Relaxed structures from a DFT study of an adlayer of CH3 on Mo/Si-terminated tetragonal MoSi2(110)

They can include metastable forms and reference structures, such as a clean host or a free molecule. Learned potentials proposed many of the starting structures, and made any amorphous part.

A slab (C11H33Mo28Si56), relaxed in rev-vdW-DF2 with the first 42 atoms held:
128
Lattice="12.0174 0 0 -6.0044 10.4182 0 0 0 25" pbc="T T F"
Si 10.746 0.245 6
Mo 8.155 0.744 6
Si 5.564 1.243 6
Si 3.021 1.733 6
Mo 0.43 2.232 6
Si 9.857 2.732 6
Si 7.314 3.222 6
Mo 4.723 3.721 6
Si 2.132 4.22 6
Si -0.411 4.71 6
Mo -3.002 5.209 6
Si 6.424 5.708 6
Si 3.881 6.198 6
Mo 1.29 6.697 6
Si -1.301 7.197 6
Si -3.844 7.686 6
Mo 5.583 8.186 6
Si 2.992 8.685 6
Si 0.449 9.175 6
Mo -2.142 9.674 6
Si -4.733 10.173 6
Mo 0 0 8.274
Si 9.426 0.499 8.274
Si 6.884 0.989 8.274
Mo 4.293 1.488 8.274
Si 1.702 1.988 8.274
Si -0.841 2.477 8.274
Mo 8.585 2.977 8.274
Si 5.994 3.476 8.274
Si 3.451 3.966 8.274
Mo 0.86 4.465 8.274
Si -1.731 4.964 8.274
Si 7.744 5.454 8.274
Mo 5.153 5.953 8.274
Si 2.562 6.452 8.274
Si 0.019 6.942 8.274
Mo -2.572 7.441 8.274
Si 6.854 7.941 8.274
Si 4.312 8.431 8.274
Mo 1.721 8.93 8.274
Si -0.871 9.429 8.274
Si -3.413 9.919 8.274
Mo 8.16 0.746 10.499
Si 5.609 1.255 10.55
Si 3.072 1.871 10.482
Mo 0.439 2.219 10.498
Si 9.869 2.742 10.527
Mo 4.722 3.752 10.525
Mo -2.975 5.214 10.452
Mo 1.286 6.689 10.499
Si -4.789 10.05 10.453
Si 10.742 0.252 10.571
Si 7.347 3.246 10.565
Si 2.119 4.223 10.626
Si -0.425 4.701 10.552
Si 6.441 5.688 10.609
Si 3.873 6.182 10.591
Si -1.298 7.202 10.584
Si -3.82 7.673 10.587
Mo 5.571 8.183 10.59
Si 2.983 8.669 10.576
Si 0.428 9.201 10.595
Mo -2.145 9.662 10.557
Si 2.301 0.519 12.278
Si 9.424 0.491 12.707
Mo 4.412 1.566 12.68
Si -0.822 2.469 12.722
Mo 8.617 2.995 12.723
Si 6.073 3.518 12.681
Si -1.837 5.001 12.738
Si 2.496 6.469 12.741
Si 6.961 7.523 12.673
Mo 1.691 8.904 12.75
Mo -0.049 0.099 12.82
Mo 0.79 4.499 12.804
Mo 5.092 5.927 12.836
Si 0.02 6.924 12.782
Mo -2.551 7.347 12.826
Si 6.926 0.97 13.016
Si 3.325 3.852 13.004
Si 4.236 8.498 12.956
Si -0.923 9.415 12.964
Si 7.763 5.317 13.658
Si 1.494 2.202 13.805
C -4.483 8.667 14.111
H -3.373 8.847 14.097
H -4.84 9.73 14.27
C 4.575 0.002 14.605
H 4.384 1.14 14.635
C 7.546 1.729 14.717
H 8.326 2.574 14.72
C 4.038 4.512 14.691
H 5.049 5.022 14.707
H 5.39 6.803 14.699
C 4.665 7.674 14.663
C 11.117 0.451 14.973
C -1.865 7.125 15.033
C 0.639 4.861 15.079
H -4.695 8.177 15.075
C 1.694 8.774 15.053
H -2.298 10.002 15.127
H 6.686 2.184 15.235
H 3.752 7.389 15.193
H 4.129 10.408 15.156
H 8.014 0.957 15.342
H 11.018 1.502 15.285
H 4.323 3.613 15.261
H 3.326 5.133 15.252
H -0.933 7.655 15.285
H 5.228 8.396 15.268
H -0.556 10.332 15.267
H 0.572 5.914 15.377
H -1.749 6.099 15.396
H 1.73 7.737 15.418
H -0.27 4.361 15.452
H 0.802 9.223 15.509
H 2.563 9.289 15.487
H 1.487 4.429 15.624
C 7.569 5.249 15.57
H -2.665 7.587 15.636
C 1.854 1.91 15.654
H 5.811 10.394 15.684
H 2.067 0.849 15.848
H 6.826 4.491 15.861
H 2.705 2.503 16.016
H 8.526 4.97 16.035
H 7.258 6.209 16.013
H 0.973 2.19 16.249

A slab (C11H33Mo28Si56), relaxed in rev-vdW-DF2 with the first 42 atoms held:
128
Lattice="12.0174 0 0 -6.0044 10.4182 0 0 0 25" pbc="T T F"
Si 10.746 0.245 6
Mo 8.155 0.744 6
Si 5.564 1.243 6
Si 3.021 1.733 6
Mo 0.43 2.232 6
Si 9.857 2.732 6
Si 7.314 3.222 6
Mo 4.723 3.721 6
Si 2.132 4.22 6
Si -0.411 4.71 6
Mo -3.002 5.209 6
Si 6.424 5.708 6
Si 3.881 6.198 6
Mo 1.29 6.697 6
Si -1.301 7.197 6
Si -3.844 7.686 6
Mo 5.583 8.186 6
Si 2.992 8.685 6
Si 0.449 9.175 6
Mo -2.142 9.674 6
Si -4.733 10.173 6
Mo 0 0 8.274
Si 9.426 0.499 8.274
Si 6.884 0.989 8.274
Mo 4.293 1.488 8.274
Si 1.702 1.988 8.274
Si -0.841 2.477 8.274
Mo 8.585 2.977 8.274
Si 5.994 3.476 8.274
Si 3.451 3.966 8.274
Mo 0.86 4.465 8.274
Si -1.731 4.964 8.274
Si 7.744 5.454 8.274
Mo 5.153 5.953 8.274
Si 2.562 6.452 8.274
Si 0.019 6.942 8.274
Mo -2.572 7.441 8.274
Si 6.854 7.941 8.274
Si 4.312 8.431 8.274
Mo 1.721 8.93 8.274
Si -0.871 9.429 8.274
Si -3.413 9.919 8.274
Si -0.334 4.79 10.449
Mo 8.158 0.72 10.541
Mo 0.438 2.224 10.486
Si 9.818 2.618 10.543
Mo 4.74 3.716 10.458
Si 6.405 5.709 10.539
Mo 1.298 6.717 10.537
Mo 5.612 8.186 10.469
Mo -2.131 9.675 10.495
Si -4.723 10.188 10.549
Si 10.774 0.232 10.607
Si 5.561 1.241 10.567
Si 3.02 1.756 10.567
Si 7.287 3.208 10.58
Si 2.18 4.215 10.602
Mo 9.003 5.221 10.557
Si 3.88 6.202 10.583
Si -3.851 7.697 10.589
Si 3.044 8.681 10.625
Si 0.448 9.155 10.581
Si -1.315 7.183 10.667
Si -1.523 4.124 12.344
Si 1.699 2.115 12.739
Si 5.797 3.522 12.746
Mo 0.83 4.455 12.701
Si 2.652 6.486 12.749
Si -3.39 9.896 12.72
Mo 0.099 0.012 12.811
Si 9.522 0.364 12.782
Mo 4.275 1.456 12.791
Mo 8.436 2.917 12.826
Si 7.67 5.442 12.777
Mo 5.165 5.95 12.772
Si 6.678 7.955 12.768
Mo 1.675 8.943 12.789
Si -0.887 9.446 12.768
Si 6.879 0.953 12.862
Mo -2.622 7.553 12.877
Si 0.038 6.936 12.994
Si 3.391 3.949 13.565
Si 4.306 8.434 13.586
Si -0.649 2.305 13.719
C 8.587 4.97 14.419
H 8.941 3.897 14.559
H -2.488 5.526 14.561
H 0.601 4.821 14.668
C 0.252 5.914 14.666
C 7.609 1.884 14.764
H 6.845 1.11 14.986
C 4.34 1.16 15.039
C 5.56 5.795 15.033
C -2.648 8.054 15.049
C 1.215 8.993 15.035
C -5.388 10.392 15.057
H 7.174 2.783 15.233
H -0.709 5.858 15.193
H 1.349 0.742 15.347
H 8.497 1.542 15.311
H 7.928 5.159 15.276
H 0.982 6.401 15.319
H 0.142 9.05 15.287
H -4.963 9.42 15.342
H 4.83 0.238 15.38
H 3.309 1.129 15.429
H 5.879 4.794 15.36
H 6.32 6.516 15.371
H -3.557 7.551 15.433
H -2.674 9.086 15.417
H 4.841 2.002 15.533
C 3.075 4.004 15.455
H -1.77 7.578 15.521
H 1.594 8.09 15.522
C 4.204 8.515 15.485
H 1.71 9.833 15.535
C -0.922 2.622 15.582
H 4.64 6.026 15.576
H 11.742 0.13 15.671
H 2.328 3.24 15.718
H -1.325 3.626 15.774
H 2.685 4.989 15.753
H 3.828 9.498 15.803
H 3.517 7.75 15.873
H 5.189 8.353 15.939
H 10.422 1.884 16.041
H 3.979 3.812 16.047
H 0.047 2.547 16.099

A slab (C11H33Mo28Si56), relaxed in rev-vdW-DF2 with the first 42 atoms held:
128
Lattice="12.0174 0 0 -6.0044 10.4182 0 0 0 25" pbc="T T F"
Si 10.746 0.245 6
Mo 8.155 0.744 6
Si 5.564 1.243 6
Si 3.021 1.733 6
Mo 0.43 2.232 6
Si 9.857 2.732 6
Si 7.314 3.222 6
Mo 4.723 3.721 6
Si 2.132 4.22 6
Si -0.411 4.71 6
Mo -3.002 5.209 6
Si 6.424 5.708 6
Si 3.881 6.198 6
Mo 1.29 6.697 6
Si -1.301 7.197 6
Si -3.844 7.686 6
Mo 5.583 8.186 6
Si 2.992 8.685 6
Si 0.449 9.175 6
Mo -2.142 9.674 6
Si -4.733 10.173 6
Mo 0 0 8.274
Si 9.426 0.499 8.274
Si 6.884 0.989 8.274
Mo 4.293 1.488 8.274
Si 1.702 1.988 8.274
Si -0.841 2.477 8.274
Mo 8.585 2.977 8.274
Si 5.994 3.476 8.274
Si 3.451 3.966 8.274
Mo 0.86 4.465 8.274
Si -1.731 4.964 8.274
Si 7.744 5.454 8.274
Mo 5.153 5.953 8.274
Si 2.562 6.452 8.274
Si 0.019 6.942 8.274
Mo -2.572 7.441 8.274
Si 6.854 7.941 8.274
Si 4.312 8.431 8.274
Mo 1.721 8.93 8.274
Si -0.871 9.429 8.274
Si -3.413 9.919 8.274
Si 10.766 0.266 10.547
Mo 8.141 0.74 10.541
Mo 0.449 2.206 10.471
Mo 4.742 3.718 10.457
Si -0.393 4.679 10.54
Mo -3.007 5.229 10.512
Mo 1.302 6.701 10.515
Mo 5.585 8.199 10.541
Mo -2.129 9.67 10.491
Si 5.567 1.25 10.577
Si 3.02 1.747 10.556
Si 7.308 3.222 10.58
Si 2.163 4.207 10.585
Si 6.425 5.698 10.554
Si 3.888 6.176 10.566
Si -1.274 7.186 10.589
Si -3.833 7.703 10.558
Si 3.007 8.684 10.583
Si 0.448 9.16 10.58
Si -4.722 10.175 10.589
Si 9.868 2.748 10.653
Si 9.498 0.541 12.641
Si 1.684 2.087 12.717
Si 5.782 3.483 12.741
Mo 0.821 4.431 12.702
Si -1.68 4.949 12.659
Si 2.605 6.349 12.699
Si 6.895 7.904 12.732
Si -0.889 9.44 12.749
Mo 4.269 1.46 12.759
Mo 8.507 3.053 12.812
Si 7.74 5.479 12.836
Mo 5.17 5.948 12.777
Mo -2.557 7.482 12.77
Mo 1.714 8.918 12.768
Si -3.44 9.942 12.888
Mo -5.94 10.408 12.876
Si 6.848 0.961 12.982
Si 4.293 8.388 12.996
Si 0.045 6.918 13.104
Si 3.418 3.985 13.535
Si -0.83 2.493 13.57
C 7.649 1.623 14.639
H 8.576 2.279 14.653
C 8.139 4.632 14.685
H 0.628 4.774 14.671
C 0.334 5.885 14.734
C 4.713 9.185 14.702
H 5.132 10.24 14.713
C -4.545 10.368 14.798
H -3.465 10.108 14.908
C 4.48 1.25 15.034
H 7.973 5.687 14.974
C 5.352 6.135 15.041
C 1.502 8.729 15.044
C -2.605 7.614 15.052
H 3.724 9.376 15.138
H 8.055 0.76 15.174
H 7.322 4.077 15.157
H 9.108 4.417 15.151
H 1.411 0.946 15.257
H 6.901 2.123 15.264
H -0.621 5.835 15.274
H 4.934 0.299 15.36
C 3.112 4.024 15.425
H 1.102 6.308 15.387
H 6.182 6.777 15.376
H -3.631 7.786 15.42
H 2.15 7.926 15.431
H 0.481 8.506 15.396
H 5.326 8.584 15.38
H -5.034 9.624 15.437
H 3.496 1.326 15.511
H 5.082 2.056 15.469
C -0.954 2.546 15.497
H 5.498 5.154 15.51
H 4.43 6.558 15.469
H -2.251 6.692 15.532
H -1.99 8.432 15.46
H 1.801 9.638 15.584
H 2.316 3.311 15.689
H 2.802 5.027 15.746
H 10.367 1.793 15.901
H 0.038 2.341 15.932
H -1.264 3.531 15.88
H 4.007 3.758 16.001

A slab (C12H36Mo28Si56), relaxed in rev-vdW-DF2 with the first 42 atoms held:
132
Lattice="12.0174 0 0 -6.0044 10.4182 0 0 0 25" pbc="T T F"
Si 10.746 0.245 6
Mo 8.155 0.744 6
Si 5.564 1.243 6
Si 3.021 1.733 6
Mo 0.43 2.232 6
Si 9.857 2.732 6
Si 7.314 3.222 6
Mo 4.723 3.721 6
Si 2.132 4.22 6
Si -0.411 4.71 6
Mo -3.002 5.209 6
Si 6.424 5.708 6
Si 3.881 6.198 6
Mo 1.29 6.697 6
Si -1.301 7.197 6
Si -3.844 7.686 6
Mo 5.583 8.186 6
Si 2.992 8.685 6
Si 0.449 9.175 6
Mo -2.142 9.674 6
Si -4.733 10.173 6
Mo 0 0 8.274
Si 9.426 0.499 8.274
Si 6.884 0.989 8.274
Mo 4.293 1.488 8.274
Si 1.702 1.988 8.274
Si -0.841 2.477 8.274
Mo 8.585 2.977 8.274
Si 5.994 3.476 8.274
Si 3.451 3.966 8.274
Mo 0.86 4.465 8.274
Si -1.731 4.964 8.274
Si 7.744 5.454 8.274
Mo 5.153 5.953 8.274
Si 2.562 6.452 8.274
Si 0.019 6.942 8.274
Mo -2.572 7.441 8.274
Si 6.854 7.941 8.274
Si 4.312 8.431 8.274
Mo 1.721 8.93 8.274
Si -0.871 9.429 8.274
Si -3.413 9.919 8.274
Mo 8.186 0.752 10.459
Si 3.097 1.865 10.475
Mo 0.456 2.217 10.511
Si 9.873 2.738 10.528
Mo 4.727 3.744 10.547
Si -0.421 4.699 10.542
Mo -2.979 5.21 10.451
Mo 1.283 6.698 10.495
Si -4.798 10.042 10.463
Si 10.727 0.256 10.595
Si 5.634 1.251 10.583
Si 7.347 3.231 10.574
Si 2.122 4.225 10.61
Si 6.435 5.674 10.603
Si 3.867 6.182 10.584
Si -1.3 7.207 10.57
Si -3.828 7.67 10.576
Mo 5.562 8.179 10.598
Si 2.974 8.682 10.587
Si 0.43 9.226 10.6
Mo -2.157 9.668 10.551
Si 2.255 0.609 12.263
Si 6.937 7.486 12.649
Mo 4.446 1.506 12.726
Si -0.826 2.469 12.721
Si 6.168 3.43 12.703
Si -1.785 5.033 12.695
Si 2.494 6.483 12.729
Mo 11.944 0.1 12.839
Si 9.284 0.553 12.768
Mo 8.687 3.031 12.768
Mo 0.802 4.512 12.789
Mo 5.076 5.888 12.811
Si 0.007 6.925 12.764
Mo -2.567 7.339 12.814
Mo 1.658 8.923 12.776
Si 3.323 3.82 12.933
Si -0.972 9.389 12.886
Si 4.213 8.516 12.971
Si 6.984 1.036 13.589
Si 7.72 5.333 13.656
Si 1.406 2.24 13.834
C -4.49 8.614 14.065
H -3.368 8.709 14.092
H -4.736 9.711 14.161
C -1.684 10.356 14.532
C 4.09 4.399 14.635
H 5.334 6.735 14.634
C 4.617 7.614 14.638
H 5.07 4.964 14.66
H 4.442 1.043 14.761
H -2.687 10.084 14.858
C 11.242 0.253 15.038
C 9.294 3.139 14.988
C -1.884 7.091 15.022
H 7.266 8.185 15.044
C 0.675 4.885 15.062
C 1.617 8.624 15.05
H 4.423 3.5 15.177
H 3.36 4.966 15.227
H 3.702 7.314 15.158
H -0.973 9.908 15.24
H 4.198 10.35 15.222
H 9.799 2.223 15.304
H -2.066 3.978 15.253
H -0.92 7.566 15.256
H 5.193 8.283 15.289
H 0.555 5.933 15.35
H -1.811 6.06 15.385
H 1.788 7.586 15.368
H -0.674 1.246 15.485
C 6.94 1.237 15.505
H -0.192 4.34 15.466
H 0.656 8.918 15.493
H 2.389 9.247 15.527
H 8.399 3.236 15.603
H 1.557 4.507 15.594
C 7.423 5.453 15.558
H -2.643 7.594 15.644
H 5.881 10.008 15.64
C 1.822 1.966 15.675
H 6.563 2.242 15.755
H 6.932 6.394 15.848
H 1.903 0.897 15.911
H 7.962 1.152 15.896
H 6.775 4.628 15.895
H 6.336 0.506 16.049
H 2.756 2.464 15.969
H 8.356 5.388 16.128
H 1.017 2.384 16.296

A slab (C12H36Mo28Si56), relaxed in rev-vdW-DF2 with the first 42 atoms held:
132
Lattice="12.0174 0 0 -6.0044 10.4182 0 0 0 25" pbc="T T F"
Si 10.746 0.245 6
Mo 8.155 0.744 6
Si 5.564 1.243 6
Si 3.021 1.733 6
Mo 0.43 2.232 6
Si 9.857 2.732 6
Si 7.314 3.222 6
Mo 4.723 3.721 6
Si 2.132 4.22 6
Si -0.411 4.71 6
Mo -3.002 5.209 6
Si 6.424 5.708 6
Si 3.881 6.198 6
Mo 1.29 6.697 6
Si -1.301 7.197 6
Si -3.844 7.686 6
Mo 5.583 8.186 6
Si 2.992 8.685 6
Si 0.449 9.175 6
Mo -2.142 9.674 6
Si -4.733 10.173 6
Mo 0 0 8.274
Si 9.426 0.499 8.274
Si 6.884 0.989 8.274
Mo 4.293 1.488 8.274
Si 1.702 1.988 8.274
Si -0.841 2.477 8.274
Mo 8.585 2.977 8.274
Si 5.994 3.476 8.274
Si 3.451 3.966 8.274
Mo 0.86 4.465 8.274
Si -1.731 4.964 8.274
Si 7.744 5.454 8.274
Mo 5.153 5.953 8.274
Si 2.562 6.452 8.274
Si 0.019 6.942 8.274
Mo -2.572 7.441 8.274
Si 6.854 7.941 8.274
Si 4.312 8.431 8.274
Mo 1.721 8.93 8.274
Si -0.871 9.429 8.274
Si -3.413 9.919 8.274
Mo 8.16 0.758 10.532
Si 5.605 1.254 10.54
Si 3.067 1.879 10.469
Mo 0.442 2.214 10.496
Mo 4.726 3.752 10.51
Si -0.417 4.698 10.531
Mo -2.978 5.201 10.466
Mo 1.289 6.692 10.483
Si -4.789 10.049 10.454
Si 10.74 0.258 10.599
Si 9.86 2.732 10.564
Si 7.345 3.244 10.564
Si 2.128 4.225 10.611
Si 6.442 5.692 10.601
Si 3.875 6.184 10.58
Si -1.296 7.197 10.584
Si -3.815 7.669 10.583
Mo 5.572 8.187 10.588
Si 2.989 8.669 10.577
Si 0.426 9.185 10.585
Mo -2.146 9.662 10.553
Si 2.28 0.561 12.266
Mo 4.394 1.575 12.648
Si 6.084 3.541 12.646
Si -1.769 4.981 12.708
Si 2.512 6.461 12.72
Si 6.964 7.513 12.658
Mo 1.691 8.889 12.741
Mo -0.042 0.107 12.842
Si 9.436 0.508 12.778
Si -0.802 2.512 12.761
Mo 0.818 4.515 12.752
Mo 5.102 5.921 12.811
Si 0.026 6.936 12.782
Mo -2.549 7.315 12.821
Si 6.861 0.886 12.933
Mo 8.651 2.978 12.869
Si 3.312 3.863 13.007
Si 4.228 8.496 12.955
Si -0.95 9.419 12.951
Si 7.74 5.35 13.689
Si 1.476 2.229 13.808
C -4.451 8.649 14.078
H -3.331 8.775 14.073
H -4.725 9.74 14.197
H 4.33 1.119 14.616
C 4.645 7.63 14.635
C -1.498 10.403 14.586
C 7.259 1.641 14.661
H 7.719 2.673 14.684
C 4.073 4.494 14.678
H 5.097 4.979 14.66
H 5.364 6.752 14.651
H -1.103 2.946 14.913
C 9.85 3.237 14.887
C 11.234 0.259 15.03
C 0.796 5.001 15.032
C -1.792 7.169 15.019
C 1.7 8.832 15.046
H 6.282 1.887 15.111
H -4.694 8.203 15.055
H -2.391 9.998 15.073
H 4.361 3.592 15.241
H -2.155 4.273 15.246
H 3.726 7.344 15.154
H -0.85 7.694 15.247
H 4.191 10.354 15.21
H 7.861 1.005 15.322
H 3.4 5.131 15.265
H 0.899 6.063 15.288
H 5.219 8.315 15.267
H -0.651 10.289 15.277
H -1.675 6.154 15.41
H 1.746 7.806 15.436
H -0.694 1.245 15.489
H -0.147 4.663 15.474
H 0.808 9.288 15.492
H 2.567 9.364 15.463
H 1.6 4.474 15.555
C 7.476 5.385 15.601
H -2.577 7.649 15.628
H 5.868 10.011 15.633
C 1.852 1.964 15.66
H 9.357 2.619 15.65
H 1.971 0.895 15.885
H 6.881 4.514 15.922
H 6.946 6.288 15.943
H 2.758 2.492 15.985
H 8.427 5.352 16.147
H 1.016 2.342 16.266

A slab (C12H36Mo28Si56), relaxed in rev-vdW-DF2 with the first 42 atoms held:
132
Lattice="12.0174 0 0 -6.0044 10.4182 0 0 0 25" pbc="T T F"
Si 10.746 0.245 6
Mo 8.155 0.744 6
Si 5.564 1.243 6
Si 3.021 1.733 6
Mo 0.43 2.232 6
Si 9.857 2.732 6
Si 7.314 3.222 6
Mo 4.723 3.721 6
Si 2.132 4.22 6
Si -0.411 4.71 6
Mo -3.002 5.209 6
Si 6.424 5.708 6
Si 3.881 6.198 6
Mo 1.29 6.697 6
Si -1.301 7.197 6
Si -3.844 7.686 6
Mo 5.583 8.186 6
Si 2.992 8.685 6
Si 0.449 9.175 6
Mo -2.142 9.674 6
Si -4.733 10.173 6
Mo 0 0 8.274
Si 9.426 0.499 8.274
Si 6.884 0.989 8.274
Mo 4.293 1.488 8.274
Si 1.702 1.988 8.274
Si -0.841 2.477 8.274
Mo 8.585 2.977 8.274
Si 5.994 3.476 8.274
Si 3.451 3.966 8.274
Mo 0.86 4.465 8.274
Si -1.731 4.964 8.274
Si 7.744 5.454 8.274
Mo 5.153 5.953 8.274
Si 2.562 6.452 8.274
Si 0.019 6.942 8.274
Mo -2.572 7.441 8.274
Si 6.854 7.941 8.274
Si 4.312 8.431 8.274
Mo 1.721 8.93 8.274
Si -0.871 9.429 8.274
Si -3.413 9.919 8.274
Mo 8.186 0.752 10.458
Si 3.097 1.865 10.475
Mo 0.456 2.218 10.511
Si 9.873 2.738 10.528
Mo 4.727 3.744 10.546
Si -0.421 4.699 10.541
Mo -2.979 5.209 10.451
Mo 1.283 6.698 10.495
Si -4.798 10.042 10.463
Si 10.728 0.256 10.595
Si 5.635 1.251 10.581
Si 7.347 3.231 10.574
Si 2.122 4.225 10.61
Si 6.435 5.674 10.603
Si 3.867 6.181 10.584
Si -1.3 7.207 10.57
Si -3.828 7.67 10.576
Mo 5.562 8.179 10.598
Si 2.974 8.683 10.587
Si 0.429 9.227 10.601
Mo -2.157 9.667 10.551
Si 2.256 0.61 12.262
Si 6.937 7.484 12.649
Mo 4.448 1.505 12.724
Si -0.826 2.471 12.722
Si 6.168 3.428 12.704
Si -1.784 5.031 12.695
Si 2.494 6.484 12.729
Mo 11.945 0.101 12.839
Si 9.284 0.553 12.767
Mo 8.688 3.03 12.766
Mo 0.803 4.512 12.79
Mo 5.075 5.888 12.812
Si 0.006 6.926 12.765
Mo -2.567 7.338 12.814
Mo 1.659 8.924 12.776
Si 3.323 3.816 12.935
Si -0.974 9.387 12.887
Si 4.213 8.516 12.972
Si 6.986 1.043 13.592
Si 7.72 5.332 13.656
Si 1.406 2.241 13.835
C -4.488 8.613 14.065
H -3.366 8.707 14.091
H -4.734 9.709 14.159
C -1.683 10.353 14.531
C 4.089 4.4 14.634
H 5.332 6.734 14.636
C 4.617 7.616 14.639
H 5.071 4.963 14.657
H 4.442 1.042 14.755
H -2.686 10.081 14.856
C 11.243 0.254 15.038
C 9.297 3.142 14.987
C -1.881 7.092 15.022
H 7.267 8.184 15.043
C 0.676 4.886 15.064
C 1.617 8.63 15.05
H 4.422 3.503 15.179
H 3.36 4.969 15.226
H 3.702 7.317 15.158
H -0.973 9.909 15.243
H 4.2 10.349 15.222
H 9.804 2.226 15.301
H -2.064 3.982 15.251
H -0.914 7.564 15.254
H 5.196 8.283 15.288
H 0.563 5.936 15.35
H -1.81 6.061 15.385
H 1.789 7.593 15.37
H -0.674 1.247 15.484
C 6.939 1.243 15.508
H -0.195 4.347 15.466
H 0.656 8.924 15.493
H 2.389 9.253 15.526
H 8.403 3.237 15.603
H 1.554 4.503 15.596
C 7.422 5.455 15.558
H -2.637 7.598 15.644
H 5.884 10.01 15.639
C 1.821 1.968 15.676
H 6.563 2.249 15.756
H 6.931 6.395 15.846
H 1.92 0.899 15.908
H 7.96 1.158 15.902
H 6.775 4.63 15.898
H 2.746 2.48 15.973
H 6.333 0.513 16.051
H 8.356 5.391 16.128
H 1.008 2.37 16.296

A slab (C12H36Mo28Si56), relaxed in rev-vdW-DF2 with the first 42 atoms held:
132
Lattice="12.0174 0 0 -6.0044 10.4182 0 0 0 25" pbc="T T F"
Si 10.746 0.245 6
Mo 8.155 0.744 6
Si 5.564 1.243 6
Si 3.021 1.733 6
Mo 0.43 2.232 6
Si 9.857 2.732 6
Si 7.314 3.222 6
Mo 4.723 3.721 6
Si 2.132 4.22 6
Si -0.411 4.71 6
Mo -3.002 5.209 6
Si 6.424 5.708 6
Si 3.881 6.198 6
Mo 1.29 6.697 6
Si -1.301 7.197 6
Si -3.844 7.686 6
Mo 5.583 8.186 6
Si 2.992 8.685 6
Si 0.449 9.175 6
Mo -2.142 9.674 6
Si -4.733 10.173 6
Mo 0 0 8.274
Si 9.426 0.499 8.274
Si 6.884 0.989 8.274
Mo 4.293 1.488 8.274
Si 1.702 1.988 8.274
Si -0.841 2.477 8.274
Mo 8.585 2.977 8.274
Si 5.994 3.476 8.274
Si 3.451 3.966 8.274
Mo 0.86 4.465 8.274
Si -1.731 4.964 8.274
Si 7.744 5.454 8.274
Mo 5.153 5.953 8.274
Si 2.562 6.452 8.274
Si 0.019 6.942 8.274
Mo -2.572 7.441 8.274
Si 6.854 7.941 8.274
Si 4.312 8.431 8.274
Mo 1.721 8.93 8.274
Si -0.871 9.429 8.274
Si -3.413 9.919 8.274
Mo 8.147 0.752 10.541
Mo 0.447 2.225 10.477
Si 7.327 3.221 10.541
Mo 4.721 3.719 10.491
Mo 1.312 6.684 10.462
Si -3.837 7.673 10.539
Mo 5.577 8.19 10.499
Mo -2.118 9.666 10.518
Si -4.758 10.168 10.533
Si 10.768 0.273 10.566
Si 5.557 1.243 10.59
Si 3.017 1.727 10.571
Si 9.881 2.749 10.646
Si 2.129 4.214 10.567
Si -0.392 4.695 10.579
Mo 9.009 5.209 10.555
Si 6.416 5.705 10.559
Si 3.853 6.206 10.57
Si -1.246 7.194 10.611
Si 2.999 8.685 10.561
Si 0.445 9.151 10.616
Si -3.45 9.918 12.618
Si 9.503 0.523 12.665
Si 5.985 3.545 12.662
Si -1.582 5.084 12.713
Mo -2.644 7.477 12.729
Si 6.853 7.889 12.713
Mo 4.248 1.535 12.792
Si 1.562 1.966 12.784
Mo 8.53 2.994 12.793
Si 3.475 3.94 12.826
Mo 0.902 4.426 12.81
Mo 5.105 5.959 12.759
Si 2.381 6.478 12.751
Mo 1.782 8.94 12.775
Mo 6.029 10.372 12.84
Si 6.839 0.973 12.905
Si 7.681 5.507 12.931
Si 4.346 8.443 12.905
Si -0.827 9.313 13.04
Si -0.986 2.624 13.569
Si 0.028 6.989 13.606
C 7.492 1.631 14.623
H 8.816 3.83 14.63
C 8.126 4.723 14.632
H 4.035 0.676 14.664
H 8.519 2.095 14.681
C 5.09 9.213 14.731
C -1.234 10.242 14.696
C 1.099 0.688 14.795
C 4.046 2.841 14.774
H 3.716 3.883 14.949
C -3.34 7.72 14.943
H 1.647 1.634 14.963
C 5.075 6.004 15.031
H 4.383 8.395 14.988
H 6.788 2.289 15.142
C 1.296 4.402 15.057
C 2.01 8.973 15.057
H -4.183 10.317 15.053
H 5.645 0.177 15.249
H 7.694 0.743 15.231
H 5.05 2.82 15.217
H 7.227 4.462 15.204
H 8.758 5.415 15.201
H 7.695 7.275 15.174
H 6.017 8.898 15.222
H 4.655 10.094 15.218
H -3.399 8.747 15.325
H -1.805 9.54 15.317
H 3.371 2.248 15.407
H 1.609 3.424 15.435
H 2.048 5.134 15.393
H 4.066 6.311 15.37
H 2.712 9.726 15.43
C -1.189 2.591 15.495
H 5.272 5.03 15.493
H 5.783 6.712 15.482
C -0.216 6.961 15.499
H 2.363 8.009 15.455
H 1.042 9.161 15.538
H 0.309 0.685 15.55
H 0.364 4.644 15.571
H -2.616 7.201 15.582
H 10.209 1.739 15.821
H -1.691 3.514 15.827
H -0.92 6.159 15.769
H -0.633 7.91 15.857
H -0.243 2.548 16.044
H 0.722 6.785 16.036
